Relaxed structures: P6/mmm BaAg5(11-21) on Pm-3n W(110)

2 cells of BaAg5(11-21) on 3 of W(110), with [1-213] along [1-10]; the film is strained by +4.0% and −4.9% in the plane and +0.9% along its normal. The learned potential PET-MAD placed the film on the substrate, for up to three pairs of terminations. DFT then relaxed up to 6 Å on each side of the interface, with the rest of the substrate held and the rest of the film rigid, and the same atoms of each slab alone.

The interface (50 Ag, 10 Ba and 96 W atoms), relaxed in r2SCAN+rVV10:
156
Lattice="0 7.1235 0 -15.1111 0 0 0 0 38.4" pbc="T T F"
W -13.843 1.779 6.624
W -11.325 1.777 6.623
W -8.806 1.779 6.624
W -6.288 1.777 6.623
W -3.769 1.779 6.624
W -1.25 1.777 6.623
W -12.594 4.515 7.311
W -7.557 4.515 7.311
W -2.52 4.515 7.311
W -15.107 6.162 7.312
W -10.07 6.162 7.312
W -5.033 6.162 7.312
W -10.074 3.604 8.096
W -5.037 3.604 8.096
W 0 3.604 8.096
W -12.588 7.077 8.095
W -7.551 7.077 8.095
W -2.514 7.077 8.095
W -10.074 0.848 9.082
W -5.037 0.848 9.082
W 0 0.848 9.082
W -12.592 2.713 9.083
W -7.555 2.713 9.083
W -2.518 2.713 9.083
W -13.852 5.341 9.954
W -11.333 5.343 9.956
W -8.815 5.341 9.954
W -6.296 5.343 9.956
W -3.778 5.341 9.954
W -1.259 5.343 9.956
W -12.594 0.884 10.832
W -7.557 0.884 10.832
W -2.519 0.884 10.832
W -10.075 2.677 10.832
W -5.038 2.677 10.832
W -0.001 2.677 10.832
W -10.074 0 11.73
W -5.037 0 11.73
W 0 0 11.73
W -12.593 3.562 11.73
W -7.556 3.562 11.73
W -2.519 3.562 11.73
W -10.074 4.452 12.621
W -5.037 4.452 12.621
W 0 4.452 12.621
W -12.593 6.233 12.621
W -7.556 6.233 12.621
W -2.519 6.233 12.621
W -13.852 1.781 13.511
W -11.333 1.781 13.511
W -8.815 1.781 13.511
W -6.296 1.781 13.511
W -3.778 1.781 13.511
W -1.259 1.781 13.511
W -12.593 4.452 14.402
W -7.556 4.452 14.402
W -2.519 4.452 14.402
W -10.074 6.233 14.402
W -5.037 6.233 14.402
W 0 6.233 14.402
W -2.527 0.018 15.298
W -10.077 3.546 15.29
W -5.043 3.558 15.297
W -0.004 3.556 15.289
W -12.594 7.116 15.289
W -7.555 7.114 15.306
W -10.074 0.852 16.234
W -5.052 0.885 16.248
W 0 0.888 16.203
W -12.594 2.684 16.224
W -7.561 2.678 16.238
W -2.533 2.711 16.202
W -13.85 5.316 17.028
W -6.29 5.303 17.049
W -1.256 5.367 17.026
W -11.336 5.33 17.062
W -8.811 5.305 17.052
W -3.782 5.37 17.072
W -2.529 0.932 17.942
W -10.096 2.693 17.948
W -12.589 0.846 17.951
W -7.566 0.827 17.988
W -5.04 2.724 18.004
W -0.014 2.7 17.956
W -15.049 0.036 18.891
W -2.55 3.613 18.925
W -10.096 0.064 18.998
W -5.048 0.077 18.986
W -12.648 3.421 19.001
W -7.569 3.356 19.018
W -7.579 5.84 19.465
W -12.593 5.934 19.549
W -10.141 4.674 19.584
W -0.038 4.66 19.575
W -2.448 6.139 19.554
W -5.02 4.728 19.658
Ag -1.387 1.692 20.557
Ag -12.169 1.452 20.847
Ag -9.372 2.048 20.752
Ag -4.14 2.151 20.802
Ag -6.52 3.39 21.651
Ag -1.942 4.284 21.691
Ag -14.353 3.148 21.796
Ag -10.58 6.627 21.82
Ag -11.811 4.1 21.869
Ag -3.536 6.765 21.899
Ag -8.873 4.512 21.986
Ba -6.935 0.217 22.137
Ba -14.619 6.741 22.276
Ag -4.41 4.348 23.006
Ba -2.16 2.011 24.099
Ag -13.304 2.05 24.229
Ba -9.878 2.245 24.189
Ag -7.078 4.517 24.239
Ag -2.145 5.561 24.285
Ag -9.524 5.774 24.328
Ag -12.064 6.712 24.271
Ag -5.69 2.213 24.361
Ag -14.775 4.289 24.359
Ag -4.639 6.781 24.42
Ag -14.715 6.869 25.633
Ag -7.199 6.935 25.635
Ag -12.342 1.092 26.761
Ag -4.786 1.092 26.761
Ag -14.847 2.273 26.762
Ag -7.291 2.273 26.762
Ba -12.34 4.652 26.759
Ag -8.563 4.653 26.759
Ba -4.785 4.652 26.759
Ag -1.007 4.653 26.759
Ag -9.834 7.033 26.756
Ag -2.278 7.033 26.756
Ag -9.883 2.352 28.018
Ag -2.327 2.352 28.018
Ba -15.032 0.119 29.22
Ag -11.258 0.122 29.215
Ba -7.476 0.119 29.22
Ag -3.702 0.122 29.215
Ag -12.484 2.526 29.202
Ag -4.928 2.526 29.202
Ag -15.047 3.694 29.224
Ag -7.492 3.694 29.224
Ag -10.033 4.809 29.185
Ag -2.477 4.809 29.185
Ag -12.598 4.967 30.446
Ag -5.043 4.967 30.446
Ag -13.952 2.714 31.612
Ag -6.396 2.714 31.612
Ag -10.159 6.237 31.583
Ag -2.604 6.237 31.583
Ag -12.78 0.275 31.683
Ag -5.224 0.275 31.683
Ag -7.588 5.242 31.709
Ag -0.033 5.242 31.709
Ba -10.126 2.654 31.856
Ba -2.57 2.654 31.856

The strained slab of P6/mmm BaAg5(11-21) alone (50 Ag and 10 Ba atoms), relaxed in r2SCAN+rVV10:
60
Lattice="0 7.1235 0 -15.1111 0 0 0 0 24" pbc="T T F"
Ag -9.447 1.742 6.545
Ag -1.888 1.738 6.544
Ba -14.504 6.569 7.047
Ba -6.945 6.575 7.05
Ag -12.12 1.979 7.369
Ag -4.559 1.985 7.369
Ag -9.59 4.309 7.425
Ag -2.043 4.305 7.421
Ag -14.695 3.016 7.494
Ag -7.136 3.015 7.492
Ag -10.83 6.705 7.495
Ag -3.275 6.707 7.498
Ag -12.224 4.419 8.604
Ag -4.671 4.421 8.609
Ba -9.775 2.097 9.799
Ba -2.216 2.098 9.799
Ag -14.807 4.594 9.83
Ag -7.256 4.593 9.829
Ag -13.53 2.163 9.89
Ag -5.974 2.164 9.89
Ag -9.811 5.671 9.902
Ag -2.252 5.67 9.902
Ag -12.37 6.856 9.855
Ag -4.811 6.858 9.859
Ag -14.913 7.006 11.125
Ag -7.357 7.006 11.123
Ag -12.472 1.162 12.333
Ag -4.916 1.162 12.333
Ag -14.976 2.342 12.334
Ag -7.421 2.342 12.334
Ba -12.47 4.722 12.331
Ag -8.693 4.722 12.332
Ba -4.914 4.722 12.331
Ag -1.137 4.722 12.332
Ag -9.964 7.103 12.328
Ag -2.408 7.103 12.328
Ag -10.013 2.421 13.59
Ag -2.457 2.421 13.59
Ag -11.388 0.192 14.787
Ba -7.606 0.189 14.792
Ag -3.832 0.192 14.787
Ba -0.051 0.189 14.792
Ag -12.613 2.595 14.774
Ag -5.058 2.595 14.774
Ag -7.622 3.764 14.797
Ag -0.066 3.764 14.797
Ag -10.163 4.879 14.757
Ag -2.607 4.879 14.757
Ag -12.728 5.037 16.018
Ag -5.172 5.037 16.018
Ag -14.082 2.783 17.184
Ag -6.526 2.783 17.184
Ag -10.289 6.306 17.155
Ag -2.734 6.306 17.155
Ag -12.91 0.344 17.255
Ag -5.354 0.344 17.255
Ag -7.718 5.312 17.281
Ag -0.162 5.312 17.281
Ba -10.255 2.724 17.428
Ba -2.7 2.724 17.428

The interface (50 Ag, 10 Ba and 96 W atoms), relaxed in r2SCAN+rVV10:
156
Lattice="0 7.1235 0 -15.1111 0 0 0 0 40.32" pbc="T T F"
W -13.843 1.779 7.316
W -11.325 1.777 7.315
W -8.806 1.779 7.316
W -6.288 1.777 7.315
W -3.769 1.779 7.316
W -1.25 1.777 7.315
W -12.594 4.515 8.003
W -7.557 4.515 8.003
W -2.52 4.515 8.003
W -15.107 6.162 8.004
W -10.07 6.162 8.004
W -5.033 6.162 8.004
W -10.074 3.604 8.789
W -5.037 3.604 8.789
W 0 3.604 8.789
W -12.588 7.077 8.787
W -7.551 7.077 8.787
W -2.514 7.077 8.787
W -10.074 0.848 9.774
W -5.037 0.848 9.774
W 0 0.848 9.774
W -12.592 2.713 9.775
W -7.555 2.713 9.775
W -2.518 2.713 9.775
W -13.852 5.341 10.646
W -11.333 5.343 10.649
W -8.815 5.341 10.646
W -6.296 5.343 10.649
W -3.778 5.341 10.646
W -1.259 5.343 10.649
W -12.594 0.884 11.525
W -7.557 0.884 11.525
W -2.519 0.884 11.525
W -10.075 2.677 11.525
W -5.038 2.677 11.525
W -0.001 2.677 11.525
W -10.074 0 12.423
W -5.037 0 12.423
W 0 0 12.423
W -12.593 3.562 12.423
W -7.556 3.562 12.423
W -2.519 3.562 12.423
W -10.074 4.452 13.313
W -5.037 4.452 13.313
W 0 4.452 13.313
W -12.593 6.233 13.313
W -7.556 6.233 13.313
W -2.519 6.233 13.313
W -13.852 1.781 14.204
W -11.333 1.781 14.204
W -8.815 1.781 14.204
W -6.296 1.781 14.204
W -3.778 1.781 14.204
W -1.259 1.781 14.204
W -12.593 4.452 15.094
W -7.556 4.452 15.094
W -2.519 4.452 15.094
W -10.074 6.233 15.094
W -5.037 6.233 15.094
W 0 6.233 15.094
W -7.559 0.005 15.991
W -2.52 0.018 16.003
W -10.075 3.543 15.991
W -0.012 3.55 15.989
W -5.042 3.567 15.992
W -12.6 7.122 15.97
W -10.075 0.873 16.914
W -5.039 0.903 16.909
W -0.018 0.873 16.908
W -12.6 2.652 16.872
W -7.56 2.696 16.919
W -2.532 2.7 16.926
W -13.868 5.325 17.719
W -11.339 5.328 17.708
W -8.823 5.319 17.749
W -6.307 5.361 17.747
W -3.786 5.381 17.749
W -1.278 5.341 17.766
W -12.59 0.84 18.631
W -7.547 0.859 18.663
W -2.534 0.903 18.713
W -10.085 2.678 18.688
W -5.032 2.745 18.669
W -0.003 2.683 18.675
W -12.631 3.551 19.475
W -15.085 0.013 19.601
W -5.077 0.059 19.598
W -2.547 3.599 19.649
W -10.133 7.105 19.603
W -7.562 3.473 19.678
W -0.026 4.638 20.33
W -10.177 4.673 20.317
W -5.144 4.781 20.317
W -12.672 5.97 20.289
W -7.682 5.966 20.292
W -2.523 6.065 20.348
Ag -8.47 1.453 21.342
Ag -1.062 1.801 21.374
Ba -11.996 1.864 22.196
Ba -4.452 2.109 22.317
Ag -14.413 6.711 22.34
Ag -8.593 3.879 22.424
Ag -1.718 4.234 22.474
Ag -4.104 5.659 22.633
Ag -6.544 6.815 22.559
Ag -11.81 5.242 22.681
Ag -9.389 6.483 22.85
Ag -1.73 6.875 23.454
Ag -9.311 1.813 24.322
Ag -1.656 2.198 24.584
Ba -14.301 4.48 24.748
Ag -10.302 4.384 24.807
Ag -14.291 0.876 24.858
Ag -6.735 1.052 24.916
Ba -6.752 4.586 24.885
Ag -2.904 4.597 24.934
Ag -11.599 6.898 24.862
Ag -4.199 7.022 24.928
Ag -11.746 2.266 26.042
Ag -4.179 2.325 26.117
Ag -13.108 0.025 27.299
Ba -9.33 0.025 27.298
Ag -5.553 0.025 27.299
Ba -1.774 0.025 27.298
Ag -14.379 2.406 27.295
Ag -6.824 2.406 27.295
Ag -9.332 3.588 27.3
Ag -1.776 3.588 27.3
Ag -11.836 4.769 27.302
Ag -4.28 4.769 27.302
Ag -14.438 4.858 28.547
Ag -6.882 4.858 28.547
Ag -9.465 5.024 29.736
Ag -1.91 5.024 29.736
Ag -12.031 6.179 29.735
Ag -4.475 6.179 29.735
Ag -14.558 0.19 29.76
Ag -7.002 0.19 29.76
Ba -12.017 2.619 29.761
Ag -8.265 2.609 29.751
Ba -4.461 2.619 29.761
Ag -0.709 2.609 29.751
Ag -9.56 0.324 31.012
Ag -2.005 0.324 31.012
Ag -14.635 1.743 32.138
Ag -7.08 1.743 32.138
Ag -10.949 5.167 32.141
Ag -3.394 5.167 32.141
Ag -12.167 0.454 32.195
Ag -4.612 0.454 32.195
Ag -9.684 2.75 32.261
Ag -2.128 2.75 32.261
Ba -14.824 5.285 32.496
Ba -7.268 5.285 32.496
Ag -12.345 3.016 33.075
Ag -4.789 3.016 33.075

The strained slab of P6/mmm BaAg5(11-21) alone (50 Ag and 10 Ba atoms), relaxed in r2SCAN+rVV10:
60
Lattice="0 7.1235 0 -15.1111 0 0 0 0 24" pbc="T T F"
Ba -11.659 2.025 6.522
Ba -4.12 2.022 6.518
Ag -14.206 6.572 6.642
Ag -6.669 6.559 6.631
Ag -9.005 4.414 6.696
Ag -1.467 4.404 6.7
Ag -7.836 1.965 6.801
Ag -0.282 1.965 6.799
Ag -11.62 5.58 6.84
Ag -4.077 5.581 6.842
Ag -9.191 6.846 7.942
Ag -1.632 6.842 7.933
Ag -14.301 0.999 9.178
Ag -6.737 0.999 9.176
Ag -9.299 2.169 9.183
Ag -1.756 2.165 9.176
Ba -14.296 4.563 9.152
Ag -10.525 4.571 9.194
Ba -6.736 4.569 9.156
Ag -2.974 4.572 9.195
Ag -11.746 7.021 9.199
Ag -4.181 7.027 9.2
Ag -11.895 2.333 10.402
Ag -4.341 2.334 10.405
Ag -13.214 0.03 11.655
Ba -9.436 0.029 11.655
Ag -5.659 0.03 11.655
Ba -1.88 0.029 11.655
Ag -14.485 2.41 11.652
Ag -6.93 2.41 11.652
Ag -9.438 3.592 11.657
Ag -1.882 3.592 11.657
Ag -11.942 4.773 11.658
Ag -4.387 4.773 11.658
Ag -14.544 4.862 12.903
Ag -6.989 4.862 12.903
Ag -14.664 0.194 14.117
Ag -7.108 0.194 14.117
Ba -12.123 2.623 14.118
Ag -8.371 2.613 14.108
Ba -4.567 2.623 14.118
Ag -0.816 2.613 14.108
Ag -9.571 5.028 14.093
Ag -2.016 5.028 14.093
Ag -12.137 6.183 14.092
Ag -4.581 6.183 14.092
Ag -9.666 0.328 15.368
Ag -2.111 0.328 15.368
Ag -14.742 1.747 16.494
Ag -7.186 1.747 16.494
Ag -11.055 5.171 16.497
Ag -3.5 5.171 16.497
Ag -12.273 0.458 16.551
Ag -4.718 0.458 16.551
Ag -9.79 2.754 16.617
Ag -2.235 2.754 16.617
Ba -14.93 5.289 16.852
Ba -7.374 5.289 16.852
Ag -12.451 3.021 17.431
Ag -4.896 3.021 17.431

The interface (50 Ag, 10 Ba and 96 W atoms), relaxed in r2SCAN+rVV10:
156
Lattice="0 7.1235 0 -15.1111 0 0 0 0 40.32" pbc="T T F"
W -15.102 6.944 7.308
W -10.065 6.944 7.308
W -5.028 6.944 7.308
W -12.58 6.503 7.987
W -7.542 6.503 7.987
W -2.505 6.503 7.987
W -15.101 4.253 8.171
W -10.064 4.253 8.171
W -5.027 4.253 8.171
W -13.846 1.752 9.006
W -11.328 1.754 9.007
W -8.809 1.752 9.006
W -6.291 1.754 9.007
W -3.772 1.752 9.006
W -1.254 1.754 9.007
W -12.59 4.447 9.588
W -7.553 4.447 9.588
W -2.516 4.447 9.588
W -15.106 6.198 9.712
W -10.069 6.198 9.712
W -5.032 6.198 9.712
W -15.11 3.551 10.685
W -10.072 3.551 10.685
W -5.035 3.551 10.685
W -12.59 7.099 10.657
W -7.553 7.099 10.657
W -2.516 7.099 10.657
W -10.076 0.864 11.549
W -5.039 0.864 11.549
W -0.002 0.864 11.549
W -12.594 2.703 11.529
W -7.557 2.703 11.529
W -2.52 2.703 11.529
W -13.85 5.332 12.396
W -11.334 5.334 12.399
W -8.813 5.332 12.396
W -6.297 5.334 12.399
W -3.776 5.332 12.396
W -1.26 5.334 12.399
W -12.593 0.89 13.302
W -7.556 0.89 13.302
W -2.519 0.89 13.302
W -10.074 2.671 13.302
W -5.037 2.671 13.302
W 0 2.671 13.302
W -10.074 0 14.193
W -5.037 0 14.193
W 0 0 14.193
W -12.593 3.562 14.193
W -7.556 3.562 14.193
W -2.519 3.562 14.193
W -10.074 4.452 15.083
W -5.037 4.452 15.083
W 0 4.452 15.083
W -12.593 6.233 15.083
W -7.556 6.233 15.083
W -2.519 6.233 15.083
W -13.853 1.766 15.994
W -11.335 1.759 15.996
W -8.818 1.763 15.99
W -6.294 1.766 15.984
W -3.778 1.76 15.988
W -1.255 1.765 15.983
W -2.514 4.444 16.849
W -12.594 4.441 16.866
W -7.558 4.41 16.852
W -10.077 6.238 16.884
W -15.107 6.26 16.894
W -5.038 6.25 16.881
W -15.107 3.577 17.744
W -5.039 3.554 17.742
W -7.559 7.101 17.732
W -2.513 7.111 17.749
W -10.08 3.547 17.756
W -12.595 7.112 17.772
W -2.512 2.65 18.609
W -10.097 0.874 18.742
W -5.021 0.889 18.741
W -7.553 2.627 18.676
W -12.597 2.65 18.658
W -15.104 0.889 18.78
W -8.816 5.295 19.418
W -6.284 5.314 19.408
W -3.752 5.285 19.432
W -11.353 5.287 19.474
W -13.833 5.357 19.498
W -1.258 5.357 19.472
W -7.546 0.686 20.238
W 0.001 2.906 20.326
W -12.545 0.872 20.423
W -2.515 0.878 20.36
W -10.079 2.772 20.418
W -5.029 2.825 20.413
W -7.564 3.599 21.11
W -12.612 3.432 21.23
W -2.511 3.406 21.154
Ag -9.921 6.963 21.499
Ag -5.122 7.011 21.469
Ag -2.576 6.027 22.169
Ag -14.958 4.849 22.325
Ag -12.415 6.049 22.36
Ag -10.022 4.318 22.694
Ag -4.995 4.463 22.674
Ag -7.524 5.788 22.796
Ag -11.36 1.666 23.03
Ba -15.098 0.986 23.055
Ag -3.687 1.654 23.084
Ba -7.424 1.888 23.398
Ag -1.969 3.845 23.679
Ag -12.708 3.915 24.108
Ba -10.316 6.281 25.299
Ag -6.518 6.318 25.413
Ag -12.799 1.501 25.519
Ag -10.293 2.715 25.488
Ba -2.992 6.057 25.545
Ag -5.105 1.492 25.589
Ag -0.022 3.684 25.552
Ag -7.859 4.047 25.642
Ag -13.861 6.07 25.561
Ag -2.552 2.341 25.688
Ag -0.194 1.23 26.814
Ag -7.8 1.382 26.828
Ag -10.43 1.18 28.027
Ag -2.875 1.18 28.027
Ba -12.936 3.561 28.031
Ag -9.159 3.561 28.031
Ba -5.381 3.561 28.031
Ag -1.604 3.561 28.031
Ag -7.887 5.941 28.034
Ag -0.332 5.941 28.034
Ag -12.938 7.121 28.032
Ag -5.383 7.121 28.032
Ag -10.479 5.862 29.289
Ag -2.924 5.862 29.289
Ag -11.854 0.968 30.487
Ba -8.072 0.97 30.491
Ag -4.298 0.968 30.487
Ba -0.517 0.97 30.491
Ag -10.629 3.404 30.457
Ag -3.073 3.404 30.457
Ag -8.088 4.519 30.496
Ag -0.532 4.519 30.496
Ag -13.08 5.688 30.474
Ag -5.524 5.688 30.474
Ag -13.194 3.246 31.718
Ag -5.639 3.246 31.718
Ag -10.756 1.977 32.855
Ag -3.2 1.977 32.855
Ag -14.548 5.5 32.883
Ag -6.992 5.5 32.883
Ag -13.376 0.815 32.954
Ag -5.821 0.815 32.954
Ag -8.184 2.971 32.98
Ag -0.629 2.971 32.98
Ba -10.722 5.559 33.127
Ba -3.166 5.559 33.127
